Relaxed surfaces of MgAg (Pm-3m)

Miller indices refer to the conventional cell with roughly a = 3.3 Å. A slab's termination, or an adsorbate's site, needn't be the most stable one. Unless it was free, the lattice is the bulk crystal's, which may come from another functional.

A (100) slab (3 Ag and 3 Mg atoms), relaxed in RPBE with the first 3 atoms held:
6
Lattice="3.3807 0 0 0 3.3807 0 0 0 22.8517" pbc="T T F"
Mg 0 0 6
Ag 1.69 1.69 7.585
Mg 0 0 9.331
Ag 1.69 1.69 11.001
Mg 0 0 12.742
Ag 1.69 1.69 14.344

A (100) slab with Cl added as an adsorbate (12 Ag, 1 Cl and 12 Mg atoms), relaxed in RPBE with the first 12 atoms held:
25
Lattice="6.7613 0 0 0 6.7613 0 0 0 22.8517" pbc="T T F"
Ag 1.69 1.69 5.997
Ag 5.071 1.69 5.997
Ag 1.69 5.071 5.997
Ag 5.071 5.071 5.997
Mg 0 0 7.595
Mg 3.381 0 7.595
Mg 0 3.381 7.595
Mg 3.381 3.381 7.595
Ag 1.69 1.69 9.331
Ag 5.071 1.69 9.331
Ag 1.69 5.071 9.331
Ag 5.071 5.071 9.331
Mg 3.418 3.381 10.949
Mg 6.724 3.381 10.949
Mg 3.391 0 10.958
Mg 6.751 0 10.958
Ag 1.69 1.675 12.586
Ag 1.69 5.086 12.586
Ag 5.071 1.58 12.774
Ag 5.071 5.181 12.774
Mg 0.002 3.381 14.134
Mg 3.378 3.381 14.134
Mg 0.092 0 14.369
Mg 3.289 0 14.369
Cl 1.69 0 16.281

A (100) slab with Cl added as an adsorbate (12 Ag, 1 Cl and 12 Mg atoms), relaxed in RPBE with the first 12 atoms held:
25
Lattice="6.7613 0 0 0 6.7613 0 0 0 22.8517" pbc="T T F"
Ag 1.69 1.69 5.997
Ag 5.071 1.69 5.997
Ag 1.69 5.071 5.997
Ag 5.071 5.071 5.997
Mg 0 0 7.595
Mg 3.381 0 7.595
Mg 0 3.381 7.595
Mg 3.381 3.381 7.595
Ag 1.69 1.69 9.331
Ag 5.071 1.69 9.331
Ag 1.69 5.071 9.331
Ag 5.071 5.071 9.331
Mg 3.409 3.409 10.942
Mg 6.731 3.389 10.957
Mg 3.389 6.731 10.957
Mg 6.759 6.759 10.964
Ag 1.716 1.716 12.481
Ag 5.062 1.646 12.721
Ag 1.646 5.062 12.721
Ag 5.124 5.124 12.75
Mg 3.421 3.421 14.167
Mg 0.007 0.007 14.316
Mg 3.274 0.061 14.258
Mg 0.061 3.274 14.258
Cl 1.2 1.2 16.115

A (100) slab with OH added as an adsorbate (12 Ag, 1 H, 12 Mg and 1 O atoms), relaxed in RPBE with the first 12 atoms held:
26
Lattice="6.7613 0 0 0 6.7613 0 0 0 22.8517" pbc="T T F"
Ag 1.69 1.69 5.997
Ag 5.071 1.69 5.997
Ag 1.69 5.071 5.997
Ag 5.071 5.071 5.997
Mg 0 0 7.595
Mg 3.381 0 7.595
Mg 0 3.381 7.595
Mg 3.381 3.381 7.595
Ag 1.69 1.69 9.331
Ag 5.071 1.69 9.331
Ag 1.69 5.071 9.331
Ag 5.071 5.071 9.331
Mg 0 3.442 10.959
Mg 3.38 3.398 10.974
Mg 0 6.7 10.959
Mg 3.38 6.744 10.974
Ag 1.672 1.69 12.561
Ag 5.089 1.69 12.563
Ag 1.836 5.071 12.842
Ag 4.936 5.071 12.822
Mg -0.001 3.384 14.163
Mg -0.001 6.758 14.163
Mg 3.398 0.157 14.43
Mg 3.398 3.224 14.43
O 3.418 1.69 15.751
H 2.804 1.69 16.501

A (100) slab with OH added as an adsorbate (12 Ag, 1 H, 12 Mg and 1 O atoms), relaxed in RPBE with the first 12 atoms held:
26
Lattice="6.7613 0 0 0 6.7613 0 0 0 22.8517" pbc="T T F"
Ag 1.69 1.69 5.997
Ag 5.071 1.69 5.997
Ag 1.69 5.071 5.997
Ag 5.071 5.071 5.997
Mg 0 0 7.595
Mg 3.381 0 7.595
Mg 0 3.381 7.595
Mg 3.381 3.381 7.595
Ag 1.69 1.69 9.331
Ag 5.071 1.69 9.331
Ag 1.69 5.071 9.331
Ag 5.071 5.071 9.331
Mg 3.432 3.432 10.948
Mg 6.706 3.391 10.986
Mg 3.391 6.706 10.986
Mg 6.756 6.756 11.003
Ag 1.762 1.762 12.394
Ag 5.004 1.629 12.802
Ag 1.629 5.004 12.802
Ag 5.106 5.106 12.751
Mg 3.491 3.491 14.29
Mg 3.039 0.2 14.398
Mg 0.2 3.039 14.398
Mg 6.671 6.671 14.387
O 1.124 1.124 15.499
H 1.092 1.092 16.473
